Trigonal Sn2SiGeTe6 from first principles

This crystal was built from SnSiTe3 (P-31m; itself a constructed crystal) by replacing 50% of the Si by Ge in an ordered pattern.

r2SCAN+rVV10: meta-GGA DFT (VASP), gave the structure
HSE06: hybrid DFT (VASP), at the r2SCAN+rVV10 geometry

Computing times, on virtual CPUs of a shared AMD EPYC server
Method | k-points | One run
r2SCAN+rVV10 (VASP) | 5×5×5 | 3.6 min on 4 CPUs
r2SCAN (VASP) | 5×5×5 | 4.1 min on 1 CPU
rMS-RPBEl (VASP) | 5×5×5 | 4.7 min on 2 CPUs
HSE06 (VASP) | 6×6×6 | 39 min on 16 CPUs
One run is the wall time to compute the 10-atom cell from scratch, at fixed geometry with those k-points, plus any analysis of its bands, orbitals and charges, which differs between methods. HSE06 (VASP) takes its exact exchange from every second k-point along each axis.

HSE06 tends to make a metal's bands too wide and its moments too large, so a GGA is often nearer to measurement. The density of states is a broadened average over interpolated bands, and can be 20% or more from the value at the Fermi level itself. The k-mesh alone can make changes of about 3% in the density of states, so its trend here is hardly resolved.

Property | Method and value
Formation energy (eV/atom) | r2SCAN+rVV10 gives −0.173
Volume per atom (Å³) | r2SCAN+rVV10 gives 31.74
Density of states within 0.4 eV of E_F (states/eV per atom) | r2SCAN+rVV10 gives 0.33, HSE06 gives 0.29

It has no band gap in r2SCAN+rVV10, and the states at the Fermi level are mainly Te p. It has none in HSE06 either.

The crystal is trigonal (P31m). Its primitive cell in fractional coordinates:
a, b, c = 7.138, 7.138, 7.192 Å; α, β, γ = 90°, 90°, 120°
Ge 0 0 0.1592
Si 0 0 0.8289
Sn 0.3333 0.6667 0.003
Sn 0.6667 0.3333 0.003
Te 0.3426 0 0.2776
Te 0.6644 0 0.7244
Te 0 0.3426 0.2776
Te 0 0.6644 0.7244
Te 0.6574 0.6574 0.2776
Te 0.3356 0.3356 0.7244